Relaxed structures: Fm-3m RbF(100) on P4/nmm LaCuOSe(102)

3 cells of RbF(100) on 1 of LaCuOSe(102), with [011] along [010]; the film is strained by +2.3% and +0.5% in the plane and −0.3% along its normal. The learned potential PET-MAD placed the film on the substrate, for up to three pairs of terminations. DFT then relaxed up to 6 Å on each side of the interface, with the rest of the substrate held and the rest of the film rigid, and the same atoms of each slab alone.

The interface (14 Cu, 21 F, 14 La, 14 O, 21 Rb and 14 Se atoms), relaxed in r2SCAN+rVV10:
98
Lattice="4.0426 0 0 0 11.9122 0 0 0 51.84" pbc="T T F"
O 0 1.399 6.667
Se 4.042 9.895 7.025
Cu 0.002 7.51 7.185
La 4.041 3.62 7.343
La 2.017 0.488 7.415
Se 2.021 6.237 7.422
O 2.021 2.746 8.11
Cu 2.023 8.868 8.11
Cu 0.005 10.063 9.49
O 4.042 4.103 9.594
Se 0.002 0.611 10.049
La 4.042 6.408 10.216
La 2.019 3.207 10.464
Se 2.024 8.999 10.575
O 2.022 5.494 11.047
Cu 2.024 11.438 11.027
Cu 0 0.937 12.524
O 0 6.893 12.524
Se 0 3.389 13.011
La 0 9.172 13.17
La 2.021 5.986 13.363
Se 2.021 11.77 13.522
Cu 2.021 2.309 14.009
O 2.021 8.265 14.009
Cu 0 3.681 15.493
O 0 9.637 15.493
Se 0 6.133 15.98
La 0 0.004 16.139
La 2.021 8.729 16.332
Se 2.021 2.601 16.491
Cu 2.021 5.053 16.978
O 2.021 11.009 16.978
O 0 0.469 18.462
Cu 0 6.425 18.462
Se 0 8.876 18.949
La 0 2.748 19.108
La 2.021 11.473 19.301
Se 2.021 5.345 19.46
O 2.021 1.84 19.947
Cu 2.021 7.797 19.947
O 0 3.223 21.433
Cu 0.007 9.143 21.447
Se 4.039 11.614 21.875
La 0.001 5.508 22.093
La 2.021 2.315 22.252
Se 2.027 8.072 22.452
O 2.022 4.587 22.916
Cu 2.016 10.51 22.908
Cu 4.021 11.717 24.302
O 0.007 5.932 24.472
Se 4.023 2.405 25.04
La 2.019 5.05 25.249
La 0.019 8.207 25.211
Cu 1.999 1.175 25.283
Se 2.001 10.724 25.404
O 2.043 7.281 25.899
F 0.071 8.709 27.664
F 1.868 4.723 27.751
Rb 3.928 11.371 28.05
Rb 3.882 2.971 28.39
Rb 2.117 7.268 28.526
F 1.886 1.147 28.707
Rb 1.631 5.062 31.231
F 3.639 7.102 31.165
Rb 1.642 1.122 31.281
F 3.665 3.195 31.284
Rb 1.575 9.16 31.29
F 3.634 11.003 31.268
F 1.62 1.144 34.028
Rb 3.642 3.129 34.028
F 1.62 5.114 34.028
Rb 3.642 7.1 34.028
F 1.62 9.085 34.028
Rb 3.642 11.071 34.028
Rb 1.62 1.144 36.814
F 3.642 3.129 36.814
Rb 1.62 5.114 36.814
F 3.642 7.1 36.814
Rb 1.62 9.085 36.814
F 3.642 11.071 36.814
F 1.62 1.144 39.599
Rb 3.642 3.129 39.599
F 1.62 5.114 39.599
Rb 3.642 7.1 39.599
F 1.62 9.085 39.599
Rb 3.642 11.071 39.599
Rb 1.63 1.153 42.383
F 3.64 3.133 42.413
Rb 1.63 5.123 42.383
F 3.64 7.104 42.413
Rb 1.63 9.094 42.383
F 3.64 11.074 42.413
F 1.62 1.143 45.123
F 1.62 5.114 45.123
F 1.62 9.085 45.123
Rb 3.642 3.13 45.174
Rb 3.642 7.101 45.174
Rb 3.642 11.071 45.174

The strained slab of Fm-3m RbF(100) alone (21 F and 21 Rb atoms), relaxed in r2SCAN+rVV10:
42
Lattice="4.0426 0 0 0 11.9122 0 0 0 30.24" pbc="T T F"
F 1.62 1.139 6.81
Rb 3.641 3.124 6.758
F 1.62 5.11 6.81
Rb 3.641 7.095 6.758
F 1.62 9.081 6.81
Rb 3.641 11.066 6.758
F 3.641 3.125 9.525
F 3.641 7.096 9.525
F 3.641 11.067 9.525
Rb 1.62 1.139 9.555
Rb 1.62 5.109 9.555
Rb 1.62 9.08 9.555
F 1.621 1.137 12.336
Rb 3.642 3.123 12.336
F 1.621 5.108 12.336
Rb 3.642 7.094 12.336
F 1.621 9.079 12.336
Rb 3.642 11.064 12.336
Rb 1.621 1.137 15.122
F 3.642 3.123 15.122
Rb 1.621 5.108 15.122
F 3.642 7.094 15.122
Rb 1.621 9.079 15.122
F 3.642 11.064 15.122
F 1.621 1.137 17.907
Rb 3.642 3.123 17.907
F 1.621 5.108 17.907
Rb 3.642 7.094 17.907
F 1.621 9.079 17.907
Rb 3.642 11.064 17.907
Rb 1.631 1.146 20.691
F 3.64 3.127 20.721
Rb 1.631 5.117 20.691
F 3.64 7.097 20.721
Rb 1.631 9.088 20.691
F 3.64 11.068 20.721
F 1.621 1.137 23.431
F 1.621 5.107 23.431
F 1.621 9.078 23.431
Rb 3.642 3.124 23.482
Rb 3.642 7.094 23.482
Rb 3.642 11.065 23.482
